Relaxed surfaces of SrSe (Fm-3m)

Miller indices refer to the conventional cell with roughly a = 6.2 Å. A slab's termination, or an adsorbate's site, needn't be the most stable one. Unless it was free, the lattice is the bulk crystal's, which may come from another functional.

A (100) slab (5 Se and 5 Sr atoms), relaxed in r2SCAN+rVV10:
10
Lattice="4.4142 0 0 0 4.4142 0 0 0 27.8852" pbc="T T F"
Se 2.207 2.207 7.679
Sr 0 0 7.767
Se 0 0 10.829
Sr 2.207 2.207 10.808
Sr 0 0 13.943
Se 2.207 2.207 13.943
Se 0 0 17.057
Sr 2.207 2.207 17.077
Sr 0 0 20.118
Se 2.207 2.207 20.206

A (310) slab (30 Se and 30 Sr atoms), relaxed in r2SCAN+rVV10:
60
Lattice="6.2426 0 0 0 19.7409 0 0 0 30.2057" pbc="T T F"
Se 3.121 0.193 7.668
Sr 0 0.275 7.805
Se 0 12.959 8.614
Se 0 3.077 8.725
Sr 3.121 3.009 8.79
Sr 3.121 13.045 8.754
Se 3.121 5.938 9.705
Se 3.121 15.825 9.703
Sr 0 5.927 9.798
Sr 0 15.738 9.773
Sr 3.121 18.773 10.536
Se 0 18.761 10.581
Se 0 8.838 10.659
Sr 3.121 8.782 10.753
Sr 0 11.806 11.485
Se 3.121 11.812 11.533
Sr 0 1.989 11.671
Se 3.121 1.976 11.679
Se 0 14.789 12.649
Sr 3.121 14.816 12.634
Se 0 4.925 12.697
Sr 3.121 4.923 12.68
Sr 0 7.917 13.615
Se 3.121 7.897 13.648
Sr 0 17.766 13.619
Se 3.121 17.777 13.601
Se 0 10.883 14.549
Se 0 0.983 14.618
Sr 3.121 0.985 14.617
Sr 3.121 10.879 14.56
Sr 0 3.927 15.646
Sr 0 13.821 15.589
Se 3.121 13.823 15.587
Se 3.121 3.923 15.656
Se 0 6.909 16.558
Sr 3.121 6.889 16.591
Se 0 16.77 16.605
Sr 3.121 16.781 16.586
Sr 0 9.883 17.526
Se 3.121 9.88 17.509
Se 3.121 0.017 17.557
Sr 0 19.731 17.572
Se 0 12.829 18.527
Sr 3.121 12.817 18.535
Se 0 2.993 18.673
Sr 3.121 3 18.72
Sr 0 6.024 19.453
Se 3.121 5.967 19.547
Se 3.121 15.785 19.625
Sr 0 15.773 19.67
Sr 3.121 8.879 20.408
Sr 3.121 18.809 20.433
Se 0 8.868 20.5
Se 0 18.721 20.502
Sr 0 11.796 21.416
Sr 0 1.76 21.452
Se 3.121 11.729 21.48
Se 3.121 1.847 21.592
Sr 3.121 14.531 22.4
Se 0 14.612 22.538

A (310) slab (15 Se and 15 Sr atoms), relaxed in r2SCAN+rVV10:
30
Lattice="6.2426 0 0 0 9.8704 0 0 0 29.2186" pbc="T T F"
Se 3.121 0.168 7.645
Sr 0 0.249 7.778
Se 0 3.046 8.711
Sr 3.121 2.982 8.784
Se 3.121 5.892 9.714
Sr 0 5.859 9.807
Sr 3.121 8.865 10.509
Se 0 8.876 10.556
Sr 0 1.973 11.661
Se 3.121 1.957 11.669
Se 0 4.925 12.691
Sr 3.121 4.934 12.667
Sr 0 7.917 13.583
Se 3.121 7.917 13.573
Se 0 0.987 14.609
Sr 3.121 0.987 14.609
Sr 0 3.928 15.636
Se 3.121 3.927 15.646
Se 0 6.92 16.528
Sr 3.121 6.911 16.552
Se 3.121 0.017 17.549
Sr 0 0.001 17.558
Se 0 2.969 18.663
Sr 3.121 2.979 18.71
Sr 0 5.986 19.412
Se 3.121 5.952 19.505
Sr 3.121 8.862 20.435
Se 0 8.799 20.507
Sr 0 1.725 21.44
Se 3.121 1.806 21.573

A (110) slab (14 Se and 14 Sr atoms), relaxed in r2SCAN+rVV10:
28
Lattice="6.2426 0 0 0 8.8284 0 0 0 30.8497" pbc="T T F"
Se 3.121 0.003 7.744
Sr 0 0.004 7.912
Se 0 2.18 9.931
Se 0 6.647 9.923
Sr 3.121 2.081 9.961
Sr 3.121 6.747 9.955
Sr 0 4.419 12.035
Se 3.121 4.417 12.036
Sr 0 8.822 12.149
Se 3.121 8.824 12.177
Se 0 2.228 14.317
Sr 3.121 2.23 14.327
Se 0 6.6 14.333
Sr 3.121 6.598 14.339
Sr 0 0.023 16.511
Se 3.121 0.021 16.517
Sr 0 4.391 16.522
Se 3.121 4.393 16.533
Se 0 6.625 18.673
Sr 3.121 6.627 18.7
Se 0 2.204 18.814
Sr 3.121 2.202 18.815
Se 3.121 4.441 20.918
Sr 0 4.54 20.889
Sr 0 8.703 20.894
Se 3.121 8.803 20.927
Sr 3.121 6.618 22.937
Se 0 6.618 23.105

A (210) slab (11 Se and 11 Sr atoms), relaxed in r2SCAN+rVV10:
22
Lattice="6.2426 0 0 -3.1213 6.9795 0 0 0 29.3589" pbc="T T F"
Se 3.121 0.107 7.679
Sr 0 0.174 7.829
Se 0 2.798 9.141
Sr 3.121 2.704 9.198
Sr 0 5.589 10.385
Se 3.121 5.575 10.427
Sr 0 1.405 11.908
Se 3.121 1.383 11.92
Se 0 4.201 13.27
Sr 3.121 4.19 13.286
Se 0 0 14.679
Sr 3.121 0 14.679
Sr 0 2.789 16.073
Se 3.121 2.779 16.089
Se 0 5.597 17.438
Sr 3.121 5.575 17.451
Se 0 1.404 18.932
Sr 3.121 1.391 18.974
Se 3.121 4.182 20.218
Sr 0 4.275 20.161
Sr 3.121 6.806 21.53
Se 0 6.872 21.68
